Relaxed point defects in Ag2CdSiTeSe3 (Cm)

Each is one defect in a periodic cell, named by the atoms that it adds and removes. Nearby atoms may have rearranged, and its site needn't be the most stable one. Unless it was free, the lattice is the bulk crystal's, which may come from another functional.

One interstitial Pd atom (Ag12Cd6PdSe18Si6Te6, charge +2), relaxed in r2SCAN+rVV10:
49
Lattice="8.3615 -4.1361 -6.0269 4.3177 -8.2721 6.0963 -4.3177 -8.2721 -6.0963" pbc="T T T"
Se 4.14 -8.251 -7.881
Te 3.784 -12.531 -7.707
Ag -0.023 -10.573 -6.163
Ag 4.164 -10.247 -6.242
Ag 4.076 -6.337 -6.159
Ag 4.118 -14.828 -6.146
Ag 8.427 -18.874 -5.857
Se 6.314 -10.69 -4.84
Se 6.187 -5.871 -4.7
Se 6.182 -14.294 -4.603
Se 2.078 -10.165 -4.621
Se 6.171 -18.838 -4.511
Se -2.116 -10.61 -4.539
Se 2.054 -6.479 -4.49
Se -2.133 -5.902 -4.549
Se 2.123 -14.691 -4.424
Cd 6.2 -8.274 -3.606
Si 6.129 -12.402 -3.317
Si 1.97 -8.377 -3.218
Cd -2.189 -8.248 -3.192
Si 6.106 -4.154 -3.167
Cd 6.125 -16.529 -3.118
Si 10.35 -16.506 -3.083
Cd 1.887 -12.343 -3.093
Cd 1.936 -4.247 -2.99
Se 8.394 -8.319 -1.957
Se 0.161 -8.339 -1.858
Se 4.364 -12.24 -1.81
Te 4.073 -8.376 -1.656
Se 4.319 -4.275 -1.736
Te 8.01 -12.318 -1.576
Pd 6.093 -10.366 -1.616
Te -0.428 -12.548 -1.525
Te -0.424 -4.027 -1.504
Te 3.902 -16.462 -1.397
Ag 0.21 -6.355 -0.206
Ag -0.041 -10.245 -0.112
Ag 4.352 -14.115 -0.009
Ag 4.432 -6.212 0.042
Ag 8.409 -9.907 0.087
Ag 0.148 -1.808 0.108
Ag 4.197 -10.266 0.451
Se 2.175 -6 1.445
Se 1.936 -10.506 1.598
Se 6.41 -10.125 1.767
Si 2.044 -4.207 2.863
Cd 2.1 -8.183 2.965
Si 6.272 -8.23 3.068
Se 4.401 -8.252 4.339

One interstitial Pd atom (Ag12Cd6PdSe18Si6Te6), relaxed in r2SCAN+rVV10:
49
Lattice="8.3615 -4.1361 -6.0269 4.3177 -8.2721 6.0963 -4.3177 -8.2721 -6.0963" pbc="T T T"
Se 4.282 -8.336 -7.868
Te 3.829 -12.377 -7.62
Ag -0.378 -10.763 -6.348
Ag 4.326 -14.638 -6.137
Ag 4.285 -6.466 -6.03
Ag 4.121 -10.167 -5.924
Se 1.73 -10.111 -4.736
Se -2.143 -5.988 -4.576
Se 6.292 -18.874 -4.539
Se 2.232 -14.703 -4.489
Se 6.344 -14.289 -4.515
Se -2.183 -10.587 -4.491
Se 2.109 -6.487 -4.55
Se 6.376 -6.001 -4.539
Se 6.287 -10.604 -4.449
Cd 1.978 -12.321 -3.175
Cd 1.968 -4.166 -3.204
Si 6.236 -4.165 -3.177
Cd 6.274 -16.59 -3.098
Si 6.235 -12.478 -3.121
Pd 3.741 -9.836 -3.094
Cd -2.169 -8.255 -3.119
Si 2.015 -8.318 -3.15
Si 10.38 -8.298 -3.065
Cd 6.147 -8.203 -2.978
Se 4.343 -4.358 -1.932
Se 4.371 -12.485 -1.785
Se 0.15 -8.304 -1.812
Se 8.538 -8.333 -1.735
Te -0.308 -4.159 -1.568
Te 3.926 -16.595 -1.541
Te 8.182 -12.487 -1.516
Te -0.329 -12.415 -1.548
Te 3.888 -7.9 -1.259
Ag 4.348 -10.378 -0.224
Ag 0.164 -1.894 -0.058
Ag 0.101 -14.657 0.003
Ag 4.353 -14.379 0.049
Ag 0.177 -10.168 0.024
Ag 0.053 -6.412 -0.018
Ag 8.497 -10.252 0.067
Ag 4.442 -5.54 0.451
Se 2.263 -10.628 1.504
Se 6.337 -10.111 1.547
Se 2.115 -5.97 1.55
Si 2.073 -12.435 2.905
Cd 2.132 -8.335 2.9
Si 6.303 -8.287 2.936
Se 4.452 -8.253 4.258

One interstitial Pd atom (Ag12Cd6PdSe18Si6Te6, charge +1, atomic moments summing to 0.8 μB), relaxed in r2SCAN+rVV10:
49
Lattice="8.3615 -4.1361 -6.0269 4.3177 -8.2721 6.0963 -4.3177 -8.2721 -6.0963" pbc="T T T"
Se 4.138 -8.257 -7.869
Te 3.778 -12.506 -7.693
Ag 0.009 -10.551 -6.196
Ag 4.156 -10.242 -6.207
Ag 4.175 -14.785 -6.113
Ag 4.114 -6.352 -6.112
Ag 8.4 -18.815 -5.933
Se 6.29 -10.645 -4.78
Se 6.22 -5.909 -4.651
Se 6.204 -14.237 -4.569
Se -2.091 -10.563 -4.583
Se 2.06 -10.155 -4.609
Se 6.183 -18.839 -4.524
Se 2.091 -14.723 -4.497
Se 2.062 -6.481 -4.495
Se -2.187 -5.908 -4.545
Cd 6.266 -8.276 -3.434
Si 6.107 -12.352 -3.242
Si 1.977 -8.367 -3.199
Cd -2.205 -8.247 -3.178
Si 6.127 -4.15 -3.173
Cd 6.146 -16.51 -3.144
Si 10.329 -16.51 -3.073
Cd 1.935 -12.391 -3.145
Cd 10.451 -12.286 -3.061
Cd 1.947 -4.206 -3.055
Se 0.149 -8.292 -1.855
Se 8.516 -8.279 -1.926
Se 4.287 -12.379 -1.795
Se 4.313 -4.243 -1.783
Te -0.369 -12.476 -1.568
Te 8.039 -12.363 -1.557
Pd 6.032 -10.456 -1.581
Te 4.023 -8.399 -1.617
Te 3.889 -16.48 -1.469
Te -0.405 -4.058 -1.538
Ag -0.045 -10.194 -0.101
Ag 0.186 -6.35 -0.132
Ag 8.431 -10.005 0.034
Ag 4.398 -6.173 -0.011
Ag 4.316 -14.216 0.068
Ag 0.137 -1.845 0.07
Ag 4.131 -10.399 0.417
Se 2.193 -5.956 1.451
Se 1.911 -10.505 1.625
Se 6.38 -10.115 1.688
Si 2.079 -4.138 2.851
Si 6.255 -8.243 3.017
Se 4.399 -8.253 4.32
